Relaxed crystal structures

Ba2Sr3Zn7 (P-62m), relaxed in r2SCAN:
{"group": "P-62m", "cell": {"a": 9.766, "c": 4.43}, "sites": [["Ba", "2c", "1/3", "2/3", 0], ["Sr", "3g", 0.2522, 0, 0.5], ["Zn", "1a", 0, 0, 0], ["Zn", "3f", 0.7256, 0, 0], ["Zn", "3g", 0.6035, 0, 0.5]]}

BaSrAl8 (P4/mmm), relaxed in r2SCAN:
{"group": "P4/mmm", "cell": {"a": 4.508, "c": 11.276}, "sites": [["Ba", "1a", 0, 0, 0], ["Sr", "1d", 0.5, 0.5, 0.5], ["Al", "4i", 0, 0.5, 0.2529], ["Al", "2g", 0, 0, 0.384], ["Al", "2h", 0.5, 0.5, 0.1201]]}

BaSrMg4 (P63mc), relaxed in r2SCAN:
{"group": "P6_3mc", "cell": {"a": 6.57, "c": 10.493}, "sites": [["Ba", "2b", "1/3", "2/3", 0.062], ["Sr", "2b", "1/3", "2/3", 0.4452], ["Mg", "2a", 0, 0, 0.002], ["Mg", "6c", 0.8364, 0.1636, 0.2525]]}

BaSrCd4 (Imm2), relaxed in r2SCAN:
{"group": "Imm2", "cell": {"a": 5.197, "b": 8.298, "c": 8.491}, "sites": [["Ba", "2a", 0, 0, 0.545], ["Sr", "2b", 0, 0.5, 0.4452], ["Cd", "4d", 0, 0.187, 0.1531], ["Cd", "4d", 0, 0.3134, 0.8254]]}

BaSrCd2 (Fm-3m), relaxed in PBE:
{"group": "Fm-3m", "cell": {"a": 8.342}, "sites": [["Ba", "4a", 0, 0, 0], ["Sr", "4b", 0.5, 0.5, 0.5], ["Cd", "8c", 0.25, 0.25, 0.25]]}

BaSrAl4 (F-43m), relaxed in PBE:
{"group": "F-43m", "cell": {"a": 8.4}, "sites": [["Ba", "4a", 0, 0, 0], ["Sr", "4c", 0.25, 0.25, 0.25], ["Al", "16e", 0.6249, 0.6249, 0.6249]]}

BaSrZn (I4mm), relaxed in PBE:
{"group": "I4mm", "cell": {"a": 4.068, "c": 14.646}, "sites": [["Zn", "2a", 0, 0, 0], ["Ba", "2a", 0, 0, 0.3617], ["Sr", "2a", 0, 0, 0.6231]]}

BaSrMg4 (P63mc), relaxed in PBE:
{"group": "P6_3mc", "cell": {"a": 6.56, "c": 10.507}, "sites": [["Ba", "2b", "1/3", "2/3", 0.062], ["Sr", "2b", "1/3", "2/3", 0.4441], ["Mg", "2a", 0, 0, 0.0019], ["Mg", "6c", 0.8352, 0.1648, 0.2522]]}

BaSrTl6 (P4/mmm), relaxed in PBE:
{"group": "P4/mmm", "cell": {"a": 5.08, "c": 10.158}, "sites": [["Ba", "1a", 0, 0, 0], ["Sr", "1b", 0, 0, 0.5], ["Tl", "1c", 0.5, 0.5, 0], ["Tl", "1d", 0.5, 0.5, 0.5], ["Tl", "4i", 0, 0.5, 0.2561]]}

BaSrTl6 (P4/mmm), relaxed in r2SCAN:
{"group": "P4/mmm", "cell": {"a": 5.051, "c": 9.913}, "sites": [["Ba", "1a", 0, 0, 0], ["Sr", "1b", 0, 0, 0.5], ["Tl", "1c", 0.5, 0.5, 0], ["Tl", "1d", 0.5, 0.5, 0.5], ["Tl", "4i", 0, 0.5, 0.2568]]}

BaSrTl6 (P-6m2), relaxed in r2SCAN:
{"group": "P-6m2", "cell": {"a": 7.615, "c": 5.106}, "sites": [["Ba", "1c", "1/3", "2/3", 0], ["Sr", "1f", "2/3", "1/3", 0.5], ["Tl", "3j", 0.8462, 0.1538, 0], ["Tl", "3k", 0.1485, 0.8515, 0.5]]}
